Relaxed crystal structures

KGdCuO3 (Immm), relaxed in r2SCAN+U:
{"group": "Immm", "cell": {"a": 3.55, "b": 5.882, "c": 16.887}, "sites": [["K", "4i", 0, 0, 0.4172], ["Gd", "4j", 0.5, 0, 0.2268], ["Cu", "4i", 0, 0, 0.0806], ["O", "4g", 0, 0.2212, 0], ["O", "8l", 0, 0.225, 0.1796]]}

CuZn2TeO6 (Ibca), relaxed in r2SCAN+U:
{"group": "Ibca", "cell": {"a": 9.501, "b": 9.633, "c": 9.662}, "sites": [["Zn", "8c", 0.0358, 0, 0.25], ["Zn", "8d", 0.25, 0.4616, 0], ["Cu", "8e", 0, 0.25, 0.0272], ["Te", "8b", 0.25, 0.25, 0.25], ["O", "16f", 0.1069, 0.3682, 0.1648], ["O", "16f", 0.1206, 0.3311, 0.8864], ["O", "16f", 0.1838, 0.107, 0.1305]]}
